Relaxed structures from a DFT study of these cases:
- a Si dangling bond (backed by two Ge and one Si) with added S near the interface of HfO2/SiO2 on Si0.75Ge0.25(001) strained to Si
- a Si dangling bond (backed by two Ge and one Si) near the interface of HfO2/SiO2 on Si0.75Ge0.25(001) strained to Si

They can include metastable forms and reference structures, such as a clean host or a free molecule. Learned potentials proposed many of the starting structures, and made any amorphous part.

A periodic cell (Ge22H3Hf33O130SSi100, net moment 1 μB), relaxed in r2SCAN:
289
Lattice="10.8885 0 0 0 10.8885 0 1.0626 -0.3853 38.1647" pbc="T T T"
O 2.798 2.777 0.114
Si 4.015 3.864 0.213
O 8.308 8.122 0.171
Si 9.458 9.275 0.197
Si 1.534 1.774 0.291
Si 1.985 7.086 0.27
Si 4.065 9.426 0.301
Si 7.225 6.936 0.368
Si 7.477 1.808 0.478
Si 9.112 3.592 0.483
Si 0.221 8.137 1.501
Ge 2.787 0.081 1.567
Si 8.486 0.056 1.64
Si 5.647 2.775 1.613
Si 3.035 5.514 1.627
Ge 5.585 8.158 1.621
Ge 10.909 2.746 1.805
Ge 8.259 5.371 1.821
Si 4.264 1.386 2.946
Ge 1.532 4.211 2.989
Si 9.786 6.794 2.97
Si 1.488 9.521 2.978
Ge 6.996 9.605 2.962
Si 4.308 6.802 3.104
Si 9.726 1.28 3.203
Si 6.859 4.07 3.18
Si 5.584 0.034 4.381
Ge 2.907 2.745 4.381
Si 2.886 8.198 4.376
Ge 8.378 8.165 4.371
Si 8.309 2.702 4.46
Si 0.173 5.5 4.45
Si 5.602 5.475 4.54
Si 0.23 10.834 4.492
Si 1.56 1.367 5.814
Si 6.943 1.351 5.774
Si 4.224 4.108 5.815
Si 9.704 4.091 5.794
Si 1.543 6.847 5.764
Si 7.012 6.828 5.834
Si 4.257 9.544 5.777
Si 9.717 9.515 5.799
Si 2.939 0.04 7.181
Ge 8.326 -0.005 7.165
Ge 5.583 2.711 7.168
Si 11.07 2.73 7.178
Ge 2.872 5.481 7.193
Si 8.381 5.471 7.188
Ge 11.046 8.139 7.192
Si 5.63 8.193 7.183
Si 9.709 1.367 8.543
Si 4.264 1.365 8.606
Si 1.511 4.1 8.573
Ge 6.973 4.115 8.557
Si 4.291 6.819 8.564
Si 9.697 6.793 8.618
Si 6.98 9.527 8.585
Ge 1.546 9.563 8.558
Si 11.011 -0.002 9.931
Si 2.921 2.789 9.924
Si 5.663 0.024 9.956
Ge 8.333 2.696 9.973
Si 11.065 5.442 9.976
Si 5.607 5.465 9.966
Ge 2.938 8.173 9.979
Si 8.335 8.177 9.967
Si 1.528 1.39 11.154
Si 9.675 4.107 11.311
Si 1.536 6.802 11.346
Si 6.961 6.822 11.312
Si 4.349 9.557 11.311
Si 6.976 1.338 11.418
Si 4.285 4.109 11.378
Si 9.671 9.539 11.372
Ge 2.932 0.1 12.534
Ge 11.033 2.652 12.573
Si 2.952 5.529 12.725
Ge 8.306 5.465 12.724
Si 11.072 8.175 12.703
Si 8.312 -0.03 12.821
Si 5.637 2.727 12.786
Ge 5.66 8.185 12.774
Ge 1.541 4.067 13.908
Si 1.621 9.588 13.9
Si 4.264 1.324 14.098
Si 9.746 1.309 14.09
Si 9.722 6.841 14.099
Si 6.958 4.092 14.193
Si 4.213 6.905 14.208
Ge 7.013 9.517 14.374
Si 0.523 0.168 15.33
Si 2.62 2.499 15.258
Si 10.898 5.206 15.259
Si 8.69 2.956 15.351
Si 3.235 8.763 15.379
Si 5.032 10.412 15.425
Si 5.813 5.752 15.478
Si 8.236 7.824 15.652
O 1.545 1.372 15.759
O 9.795 4.094 15.813
O 7.042 6.744 15.9
H 0.783 5.818 16.358
O 3.054 3.299 16.597
O 8.165 2.175 16.685
O 11.17 10.237 16.732
H 5.272 -0.042 16.831
O 2.453 8.641 16.845
O 5.086 5.415 16.894
O 8.888 8.063 17.139
Si 1.258 9.355 17.711
O 6.471 3.56 18.033
Si 2.585 3.369 18.148
Si 7.846 2.713 18.184
O 1.06 3.964 18.245
O 10.022 5.895 18.169
Si 5.306 4.651 18.299
Si 9.773 7.482 18.385
O 11.205 8.235 18.397
O 9.221 3.456 18.664
O 2.68 1.885 18.753
O 3.821 4.207 18.813
Si 10.496 4.479 18.831
O 1.949 10.257 18.858
O 7.415 1.51 19.143
O 5.948 5.574 19.46
Si 2.064 0.749 19.711
O 8.987 7.728 19.804
O 0.565 1.277 20.067
O 6.662 10.067 20.149
Si 7.524 0.543 20.426
O 10.728 4.731 20.395
O 9.125 0.265 20.582
Si 6.395 5.19 20.977
O 2.931 0.561 21.051
Si 10.38 1.032 21.227
O 7.838 4.524 21.23
Si 9.197 7.99 21.399
Hf 6 8.802 21.495
O 5.29 4.156 21.599
O 6.399 6.664 21.673
O 10.38 8.946 21.729
O 7.081 1.203 21.821
O 3.255 5.751 21.823
Hf 9.716 4.46 22.011
O 4.148 8.224 22.024
O 10.025 2.417 22.066
O 9.321 6.578 22.245
O 7.866 8.58 22.23
O 2.864 3.132 22.331
O 1.551 7.69 22.31
Si 3.894 4.361 22.358
O 11.019 0.271 22.507
Si 3.016 7.181 22.529
O 5.382 10.283 22.747
Hf 3.161 1.027 22.969
O 11.299 4.81 23.31
Hf 0.692 9.225 23.288
Hf 7.589 6.642 23.509
O 2.58 9.945 23.453
Hf 6.583 0.846 23.714
O 4.915 1.963 23.756
O 1.589 1.804 23.889
O 3.843 4.602 24.012
O 6.477 5.009 23.97
Hf 10.435 1.529 24.135
O 8.866 4.862 24.114
O 8.411 1.98 24.172
O 3.354 7.209 24.202
O 5.884 7.621 24.196
Hf 1.851 3.82 24.339
Hf 4.436 9.194 24.297
O 11.469 7.816 24.818
Hf 10.437 6.023 24.908
O 10.633 10.589 24.899
O 8.746 7.454 24.952
Hf 5.047 5.919 25.143
O 6.222 10.145 25.06
O 3.719 0.334 25.204
Hf 7.507 3.605 25.179
O 11.005 3.071 25.421
O 1.39 5.473 25.633
O 6.59 1.665 25.718
Hf 4.551 2.195 25.897
O 2.724 3.001 26.057
O 5.593 4.007 26.079
Hf 2.161 7.312 26.174
O 3.718 8.77 26.193
O 6.72 6.252 26.468
O 3.769 6.024 26.664
O 8.598 9.771 26.694
O 9.795 5.983 26.777
Hf 6.808 -0.25 26.932
Hf 8.305 7.584 26.948
O 1.453 0.77 26.988
O 1.278 9.111 27.023
Hf 10.518 10.417 26.96
O 8.008 3.745 27.067
Hf 3.012 10.47 27.061
O 9.928 1.452 27.196
Hf 0.943 2.708 27.325
O 4.699 0.865 27.506
O 6.494 8.786 27.688
Hf 6.527 4.901 28.051
O 1.961 6.905 28.236
O 9.975 7.94 28.18
O 7.278 1.131 28.356
O 10.401 3.905 28.366
O 2.256 3.786 28.472
Hf 8.889 2.487 28.561
O 4.925 3.639 28.588
Hf 3.387 5.469 28.652
O 8.02 6.18 28.709
Hf 9.949 5.838 28.926
O 5.246 6.357 28.995
O 2.744 9.74 29.016
O 10.626 10.331 29.034
Hf 0.83 8.505 29.14
Hf 5.626 1.89 29.375
O 0.946 1.847 29.494
Hf 5.798 8.3 29.527
O 7.321 3.473 29.578
O 5.439 10.452 29.79
O 3.758 1.494 30.055
O 11.065 6.921 30.268
O 9.295 1.864 30.443
Hf 2.373 2.953 30.35
O 2.946 5.094 30.536
O 7.43 8.255 30.492
Hf 3.641 10.348 30.644
Hf 10.914 0.475 30.758
O 9.536 4.657 30.889
O 4.378 8.418 30.961
O 0.887 9.337 31.052
O 5.86 2.53 31.394
Hf 7.965 3.232 31.605
O 1.958 0.841 31.774
O 1.061 3.688 31.756
Si 10.563 4.451 32.121
Si 7.703 8.388 32.078
O 3.486 3.35 32.238
O 7.1 4.907 32.311
Hf 11.135 7.829 32.293
O 9.867 0.057 32.418
O 2.361 7.193 32.387
O 9.137 7.778 32.376
O 7.456 9.915 32.521
Hf 2.488 5.159 32.602
Si 4.836 2.597 32.664
O 7.772 1.663 32.788
O 11.228 5.774 32.772
O 6.434 7.571 32.803
O 3.274 9.812 32.772
O 4.3 1.099 33.024
O 4.68 5.907 33.044
Hf 4.046 7.919 33.043
Si 8.411 0.223 33.09
Si 2.799 0.431 33.13
O 9.77 3.479 33.169
Si 6.32 5.939 33.235
O 5.434 3.323 34
O 11.15 8.727 34.07
O 2.066 0.592 34.52
O 2.425 5.202 34.569
O 8.308 0.073 34.719
O 6.99 6.01 34.717
O 11.567 2.692 34.854
O 3.416 7.628 34.919
Si 10.044 3.478 34.955
O 9.423 5.008 34.98
O 9.203 7.531 35.436
Si 1.962 1.89 35.507
O 3.496 2.492 35.474
O 8.816 2.533 35.461
Si 5.112 2.776 35.513
Si 8.405 6.116 35.529
Si 10.723 8.152 35.505
Si 2.437 6.477 35.554
Si 7.837 1.264 35.703
O 6.218 1.572 35.656
O 11.818 7.012 35.853
O 5.418 3.767 36.786
O 10.791 9.214 36.779
O 1.818 1.266 37.017
O 2.89 5.93 37.024
S 11.025 4.196 37.068
O 7.93 5.914 37.087
O 8.103 0.757 37.217
H 5.78 9.626 37.267
O 3.996 7.962 38.011

A periodic cell (Ge22H3Hf33O130SSi100, charge -1), relaxed in r2SCAN:
289
Lattice="10.8885 0 0 0 10.8885 0 1.0626 -0.3853 38.1647" pbc="T T T"
O 2.944 2.632 0.099
O 8.385 8.081 0.148
Si 4.084 3.796 0.223
Si 9.516 9.253 0.213
Si 1.664 1.631 0.31
Si 2.101 7.068 0.276
Si 4.215 9.37 0.349
Si 7.622 1.818 0.396
Si 9.438 3.498 0.409
Si 7.295 6.907 0.405
Si 0.327 8.122 1.479
Ge 2.929 0.013 1.583
Si 8.553 0.036 1.616
Si 5.789 2.753 1.575
Si 3.097 5.446 1.616
Ge 8.466 5.292 1.652
Ge 5.69 8.091 1.671
Ge 0.157 2.585 1.844
Si 4.405 1.348 2.932
Si 9.9 6.74 2.926
Ge 1.615 4.134 2.99
Si 1.61 9.465 2.98
Ge 7.096 9.57 2.974
Si 7.049 4.042 3.093
Si 4.391 6.718 3.103
Si 9.817 1.176 3.229
Ge 8.495 8.109 4.33
Si 5.69 -0.004 4.378
Ge 3.025 2.696 4.351
Si 8.422 2.651 4.433
Si 0.272 5.451 4.421
Si 2.986 8.127 4.373
Si 5.752 5.406 4.484
Si 0.335 10.749 4.5
Si 1.665 1.319 5.789
Si 7.049 1.314 5.763
Si 9.804 4.047 5.775
Si 4.355 4.053 5.779
Si 1.636 6.787 5.757
Si 7.116 6.785 5.803
Si 9.822 9.437 5.799
Si 4.354 9.496 5.762
Ge 8.432 -0.055 7.138
Si 3.03 -0.009 7.161
Si 0.284 2.683 7.152
Ge 5.681 2.659 7.154
Ge 2.99 5.425 7.155
Si 8.473 5.424 7.164
Ge 0.254 8.07 7.19
Si 5.729 8.145 7.157
Si 9.807 1.323 8.524
Si 1.615 4.055 8.545
Ge 7.062 4.074 8.54
Si 4.384 6.776 8.543
Ge 1.633 9.518 8.542
Si 4.352 1.319 8.59
Si 9.783 6.737 8.611
Si 7.074 9.486 8.562
Si 5.751 -0.021 9.935
Si 11.1 -0.046 9.914
Si 3.007 2.742 9.907
Ge 8.421 2.654 9.947
Si 5.693 5.422 9.947
Si 8.421 8.134 9.948
Si 11.159 5.39 9.954
Ge 3.025 8.13 9.957
Si 1.609 1.35 11.143
Si 9.759 4.064 11.291
Si 1.618 6.761 11.327
Si 7.04 6.784 11.295
Si 4.428 9.521 11.293
Si 7.058 1.301 11.397
Si 4.365 4.07 11.362
Si 9.753 9.499 11.356
Ge 3.013 0.064 12.523
Ge 11.106 2.611 12.557
Ge 8.387 5.429 12.7
Si 3.028 5.49 12.709
Si 11.15 8.133 12.687
Si 8.388 -0.067 12.801
Si 5.714 2.688 12.769
Ge 5.73 8.147 12.751
Ge 1.606 4.034 13.892
Si 1.69 9.555 13.886
Si 4.335 1.298 14.094
Si 9.806 1.281 14.079
Si 9.79 6.809 14.089
Si 7.027 4.066 14.171
Si 4.277 6.879 14.193
Ge 7.076 9.483 14.35
Si 2.678 2.467 15.245
Si 10.962 5.171 15.246
Si 0.583 0.137 15.305
Si 8.748 2.932 15.338
Si 3.297 8.738 15.376
Si 5.1 10.379 15.413
Si 5.875 5.727 15.453
Si 8.29 7.798 15.629
O 1.613 1.33 15.75
O 9.862 4.059 15.816
O 7.107 6.707 15.902
H 0.841 5.777 16.354
O 3.074 3.276 16.596
O 8.202 2.168 16.679
O 11.216 10.211 16.713
H 5.349 -0.084 16.822
O 5.123 5.395 16.866
O 2.513 8.633 16.852
O 8.93 8.064 17.123
Si 1.302 9.34 17.698
O 6.493 3.554 18.034
Si 2.599 3.363 18.139
Si 7.868 2.708 18.169
O 10.04 5.895 18.166
O 1.078 3.966 18.259
Si 5.323 4.644 18.275
Si 9.805 7.487 18.371
O 11.246 8.223 18.392
O 9.234 3.455 18.671
O 2.676 1.889 18.769
O 3.839 4.203 18.797
Si 10.508 4.481 18.828
O 1.963 10.254 18.86
O 7.432 1.505 19.132
O 5.947 5.573 19.445
Si 2.048 0.748 19.708
O 9.014 7.746 19.791
O 11.427 1.263 20.054
O 6.629 10.088 20.159
Si 7.5 0.559 20.429
O 10.718 4.741 20.397
O 9.096 0.271 20.62
Si 6.361 5.208 20.972
O 2.898 0.576 21.064
Si 10.362 1.047 21.228
O 7.804 4.548 21.249
Si 9.18 8.012 21.388
Hf 5.958 8.826 21.502
O 5.248 4.186 21.6
O 6.355 6.686 21.661
O 7.038 1.235 21.812
O 3.212 5.782 21.829
O 10.343 8.981 21.753
Hf 9.691 4.483 22.002
O 4.098 8.255 21.996
O 10.004 2.437 22.059
O 9.3 6.602 22.24
O 7.836 8.59 22.208
O 2.822 3.163 22.331
O 1.508 7.716 22.329
Si 3.852 4.392 22.359
O 11.014 0.305 22.514
Si 2.979 7.216 22.529
O 5.343 10.313 22.751
Hf 3.118 1.06 22.973
O 11.259 4.839 23.313
Hf 0.659 9.261 23.302
Hf 7.554 6.673 23.491
O 2.552 9.975 23.467
Hf 6.54 0.885 23.707
O 4.869 1.997 23.753
O 1.555 1.842 23.905
O 3.8 4.633 24.014
O 6.434 5.051 23.973
Hf 10.399 1.565 24.136
O 8.825 4.897 24.11
O 8.372 2.014 24.165
O 3.323 7.25 24.204
O 5.845 7.666 24.17
Hf 1.809 3.857 24.349
Hf 4.4 9.239 24.315
O 11.427 7.863 24.837
Hf 10.394 6.069 24.899
O 8.694 7.492 24.942
O 10.593 10.628 24.905
Hf 5.002 5.967 25.138
O 6.184 10.188 25.061
O 3.681 0.374 25.223
Hf 7.463 3.644 25.172
O 10.96 3.102 25.424
O 1.343 5.515 25.63
O 6.545 1.712 25.712
Hf 4.503 2.239 25.898
O 2.678 3.044 26.07
O 5.549 4.054 26.075
Hf 2.121 7.35 26.189
O 3.678 8.811 26.209
O 6.649 6.326 26.469
O 3.723 6.056 26.664
O 8.555 9.807 26.687
O 9.748 6.039 26.763
Hf 6.779 -0.194 26.93
Hf 8.257 7.629 26.945
O 1.409 0.808 27.003
O 1.246 9.157 27.042
Hf 10.475 10.452 26.97
O 7.952 3.807 27.058
Hf 2.971 10.511 27.093
O 9.869 1.485 27.2
Hf 0.889 2.746 27.337
O 4.65 0.927 27.517
O 6.432 8.874 27.721
Hf 6.462 4.963 28.043
O 1.916 6.945 28.239
O 9.935 7.995 28.171
O 10.342 3.957 28.345
O 7.217 1.18 28.362
Hf 8.828 2.542 28.55
O 2.185 3.829 28.484
O 4.852 3.716 28.583
Hf 3.341 5.496 28.664
O 7.976 6.227 28.681
Hf 9.907 5.895 28.914
O 5.177 6.437 29.003
O 10.574 10.375 29.04
O 2.721 9.795 29.056
Hf 11.683 8.557 29.153
Hf 5.539 1.927 29.376
O 0.861 1.902 29.49
O 7.237 3.518 29.549
Hf 5.685 8.387 29.546
O 5.361 10.564 29.854
O 3.655 1.569 30.04
O 11.023 6.976 30.266
O 9.231 1.942 30.434
Hf 2.275 3.009 30.374
O 2.863 5.136 30.542
O 7.302 8.212 30.509
Hf 3.554 10.451 30.73
Hf 10.841 0.531 30.765
O 9.451 4.758 30.821
O 4.326 8.534 31.037
O 11.728 9.403 31.056
O 5.75 2.598 31.385
Hf 7.841 3.294 31.561
O 1.855 0.912 31.785
O 0.938 3.746 31.775
Si 10.459 4.566 32.063
Si 7.626 8.422 32.08
O 6.987 4.977 32.233
O 3.391 3.408 32.258
Hf 11.087 7.909 32.311
O 9.777 0.102 32.409
O 2.306 7.241 32.391
O 9.092 7.878 32.35
O 7.36 9.97 32.426
Hf 2.405 5.215 32.623
O 7.685 1.706 32.717
Si 4.738 2.634 32.676
O 11.124 5.849 32.774
O 6.414 7.625 32.9
O 3.104 9.882 32.859
Si 8.299 0.262 33.044
O 4.191 1.121 32.954
O 9.547 3.642 33.085
O 4.638 5.982 33.102
Hf 3.967 7.997 33.092
Si 2.653 0.531 33.206
Si 6.284 5.978 33.257
O 5.357 3.306 34.022
O 11.14 8.723 34.106
O 1.93 0.859 34.55
O 2.363 5.262 34.566
O 8.145 0.083 34.661
O 7.098 5.896 34.668
Si 9.795 3.389 34.761
O 11.216 2.628 34.903
O 3.34 7.695 34.938
O 8.513 2.583 35.311
O 9.546 4.891 35.311
O 9.226 7.458 35.404
O 3.376 2.615 35.526
Si 10.715 8.142 35.544
Si 4.992 2.779 35.552
Si 8.439 6.05 35.592
Si 2.415 6.51 35.591
Si 7.662 1.246 35.679
O 6.038 1.501 35.678
Si 1.785 2.069 35.756
O 11.804 7.014 35.939
O 5.437 3.76 36.79
O 10.766 9.227 36.78
O 1.967 0.991 37.042
O 3.002 5.972 36.994
O 7.883 5.95 37.116
O 8.116 0.792 37.157
S 1.088 3.827 37.223
H 5.956 9.57 37.327
O 4.149 7.917 38.026

A periodic cell (Ge22H3Hf33O130SSi100, net moment 1 μB), relaxed in r2SCAN:
289
Lattice="10.8885 0 0 0 10.8885 0 1.0626 -0.3853 38.1647" pbc="T T T"
O 2.822 2.748 0.101
Si 4.027 3.849 0.221
O 8.318 8.12 0.164
Si 9.473 9.269 0.206
Si 1.55 1.758 0.316
Si 2.02 7.081 0.267
Si 4.091 9.438 0.334
Si 7.555 1.856 0.436
Si 7.234 6.941 0.403
Si 9.238 3.666 0.521
Si 0.245 8.124 1.489
Ge 2.809 0.084 1.592
Si 8.505 0.07 1.623
Si 5.694 2.777 1.595
Si 3.044 5.498 1.631
Ge 5.599 8.159 1.644
Ge 8.276 5.373 1.841
Ge 0.066 2.695 1.873
Si 4.304 1.393 2.947
Ge 1.56 4.2 3.011
Si 9.812 6.796 2.974
Si 1.503 9.509 2.981
Ge 7.023 9.615 2.964
Si 4.319 6.788 3.11
Si 9.726 1.245 3.238
Si 6.876 4.068 3.187
Si 5.607 0.034 4.384
Ge 2.943 2.741 4.391
Si 2.901 8.189 4.379
Ge 8.407 8.169 4.368
Si 8.322 2.697 4.468
Si 0.194 5.497 4.453
Si 5.619 5.468 4.546
Si 0.251 10.81 4.508
Si 6.959 1.349 5.785
Si 1.584 1.358 5.813
Si 4.246 4.106 5.83
Si 9.725 4.087 5.795
Si 1.56 6.842 5.772
Si 7.033 6.828 5.828
Si 4.276 9.539 5.775
Si 9.736 9.504 5.818
Si 2.958 0.032 7.182
Ge 8.346 -0.007 7.17
Si 0.204 2.724 7.174
Ge 5.602 2.706 7.176
Ge 2.889 5.478 7.199
Si 8.398 5.468 7.184
Ge 11.065 8.127 7.203
Si 5.65 8.189 7.179
Si 9.731 1.365 8.544
Si 4.28 1.359 8.609
Si 1.529 4.095 8.574
Ge 6.994 4.114 8.558
Si 4.31 6.817 8.565
Si 9.712 6.783 8.623
Si 6.997 9.524 8.585
Ge 1.564 9.557 8.561
Si 11.03 -0.006 9.93
Si 2.937 2.784 9.924
Si 5.68 0.019 9.956
Ge 8.353 2.695 9.97
Si 11.082 5.434 9.976
Si 5.625 5.462 9.964
Ge 2.957 8.17 9.979
Si 8.351 8.173 9.965
Si 1.544 1.386 11.154
Si 9.692 4.102 11.312
Si 1.553 6.798 11.344
Si 6.977 6.82 11.309
Si 4.365 9.555 11.311
Si 6.994 1.335 11.414
Si 4.302 4.105 11.376
Si 9.688 9.536 11.37
Ge 2.949 0.098 12.533
Ge 11.048 2.647 12.57
Si 2.968 5.525 12.721
Ge 8.323 5.465 12.718
Si 11.088 8.172 12.7
Si 8.328 -0.033 12.817
Si 5.653 2.723 12.782
Ge 5.674 8.183 12.77
Ge 1.555 4.063 13.903
Si 1.636 9.586 13.897
Si 4.281 1.322 14.098
Si 9.76 1.307 14.088
Si 9.736 6.84 14.096
Si 6.974 4.092 14.184
Si 4.227 6.903 14.203
Ge 7.026 9.515 14.369
Si 0.537 0.167 15.323
Si 2.633 2.495 15.251
Si 8.704 2.959 15.341
Si 10.913 5.204 15.252
Si 3.249 8.759 15.374
Si 5.046 10.408 15.423
Si 5.828 5.751 15.466
Si 8.245 7.824 15.643
O 1.561 1.367 15.76
O 9.811 4.092 15.815
O 7.055 6.74 15.903
H 0.796 5.815 16.354
O 3.064 3.3 16.591
O 8.169 2.182 16.675
O 11.18 10.234 16.727
H 5.286 -0.05 16.831
O 2.465 8.636 16.842
O 5.096 5.409 16.882
O 8.895 8.07 17.133
Si 1.268 9.351 17.701
O 6.472 3.557 18.044
Si 2.59 3.372 18.136
Si 7.851 2.715 18.172
O 1.064 3.964 18.239
O 10.024 5.898 18.162
Si 5.307 4.652 18.287
Si 9.78 7.487 18.373
O 11.213 8.236 18.395
O 2.684 1.89 18.748
O 9.223 3.458 18.663
O 3.823 4.212 18.808
Si 10.499 4.481 18.817
O 1.957 10.255 18.851
O 7.429 1.502 19.128
O 5.945 5.581 19.449
Si 2.063 0.75 19.694
O 8.993 7.731 19.796
O 0.562 1.275 20.05
O 6.661 10.069 20.14
Si 7.525 0.544 20.413
O 10.729 4.735 20.384
O 9.123 0.26 20.587
O 2.926 0.565 21.041
Si 6.388 5.193 20.963
Si 10.382 1.033 21.213
O 7.832 4.532 21.226
Si 9.195 7.993 21.389
Hf 5.995 8.802 21.477
O 5.284 4.159 21.587
O 6.388 6.666 21.664
O 10.37 8.954 21.733
O 7.074 1.21 21.805
O 3.249 5.756 21.813
Hf 9.713 4.463 21.991
O 4.142 8.23 22.021
O 10.025 2.418 22.054
O 9.322 6.582 22.239
O 7.858 8.577 22.217
O 2.854 3.138 22.318
Si 3.887 4.365 22.343
O 1.545 7.694 22.304
O 11.031 0.279 22.494
Si 3.01 7.185 22.519
O 5.38 10.285 22.733
Hf 3.152 1.032 22.951
O 11.292 4.814 23.297
Hf 0.69 9.234 23.279
O 2.58 9.952 23.446
Hf 7.582 6.643 23.491
Hf 6.576 0.851 23.694
O 4.905 1.966 23.74
O 1.587 1.811 23.884
O 3.837 4.603 23.999
O 6.469 5.012 23.961
Hf 10.432 1.537 24.117
O 8.859 4.866 24.103
O 8.406 1.983 24.158
O 3.347 7.21 24.194
O 5.877 7.623 24.184
Hf 1.844 3.827 24.324
Hf 4.434 9.197 24.283
O 11.464 7.829 24.812
Hf 10.432 6.034 24.884
O 8.736 7.46 24.935
O 10.633 10.598 24.887
O 6.219 10.149 25.044
Hf 5.038 5.926 25.128
O 3.716 0.34 25.204
Hf 7.501 3.609 25.159
O 10.999 3.075 25.408
O 1.382 5.481 25.616
O 6.581 1.672 25.701
Hf 4.543 2.202 25.879
O 2.717 3.011 26.048
O 5.588 4.015 26.071
Hf 2.156 7.317 26.163
O 3.714 8.774 26.184
O 6.705 6.27 26.457
O 3.761 6.025 26.654
O 8.6 9.775 26.673
O 9.792 5.998 26.755
Hf 6.815 -0.241 26.91
Hf 8.3 7.59 26.929
Hf 10.518 10.42 26.945
O 1.452 0.776 26.99
O 7.999 3.757 27.049
O 1.278 9.119 27.018
Hf 3.014 10.475 27.054
O 9.922 1.454 27.181
Hf 0.937 2.715 27.307
O 4.691 0.885 27.5
O 6.494 8.808 27.687
Hf 6.511 4.914 28.029
O 1.949 6.905 28.223
O 9.973 7.95 28.167
O 7.269 1.137 28.339
O 10.392 3.915 28.343
Hf 8.879 2.498 28.529
O 2.241 3.79 28.466
O 4.906 3.659 28.58
Hf 3.379 5.47 28.64
O 8.019 6.179 28.683
Hf 9.952 5.855 28.899
O 5.231 6.378 28.984
O 2.755 9.736 29.016
O 10.617 10.338 29.025
Hf 0.829 8.514 29.13
Hf 5.604 1.889 29.35
O 0.925 1.861 29.49
O 7.295 3.471 29.547
Hf 5.78 8.316 29.517
O 5.425 10.48 29.795
O 3.735 1.507 30.04
Hf 2.356 2.963 30.345
O 11.067 6.934 30.26
O 9.278 1.885 30.422
O 2.926 5.101 30.527
O 7.395 8.197 30.5
Hf 10.899 0.489 30.742
Hf 3.624 10.368 30.653
O 9.522 4.685 30.845
O 4.394 8.452 30.983
O 0.893 9.359 31.04
O 5.834 2.533 31.382
Hf 7.923 3.237 31.546
O 1.941 0.859 31.758
O 1.035 3.696 31.765
Si 10.553 4.504 32.066
Si 7.709 8.393 32.072
O 3.472 3.366 32.231
O 7.091 4.922 32.246
Hf 11.158 7.862 32.293
O 9.863 0.094 32.424
O 2.382 7.203 32.384
O 9.164 7.829 32.357
O 7.45 9.938 32.444
Hf 2.487 5.177 32.598
Si 4.817 2.603 32.662
O 7.767 1.685 32.761
O 11.211 5.799 32.765
O 3.233 9.829 32.793
O 6.487 7.583 32.875
O 4.27 1.108 33.017
Hf 4.071 7.939 33.044
Si 8.386 0.235 33.06
Si 2.76 0.457 33.134
O 9.709 3.554 33.123
O 4.725 5.929 33.068
Si 6.37 5.935 33.242
O 5.415 3.315 34.004
O 11.186 8.719 34.082
O 1.98 0.703 34.486
O 2.454 5.234 34.553
O 8.23 0.051 34.684
O 7.162 5.875 34.669
Si 9.948 3.388 34.793
O 3.458 7.665 34.909
O 11.445 2.735 35.02
O 9.617 4.886 35.285
O 8.734 2.508 35.369
O 9.292 7.438 35.416
O 3.445 2.537 35.479
Si 5.072 2.779 35.523
Si 10.778 8.135 35.522
Si 1.914 1.93 35.572
Si 8.505 6.033 35.588
Si 2.506 6.499 35.556
Si 7.769 1.232 35.685
O 6.153 1.543 35.655
O 1.013 7.035 35.893
O 5.419 3.761 36.784
O 10.791 9.208 36.778
O 1.838 1.206 37.033
O 3.043 5.96 36.986
O 7.942 5.91 37.114
O 8.12 0.786 37.193
H 5.811 9.635 37.3
S 11.66 4.267 37.519
O 4.015 7.984 38.046
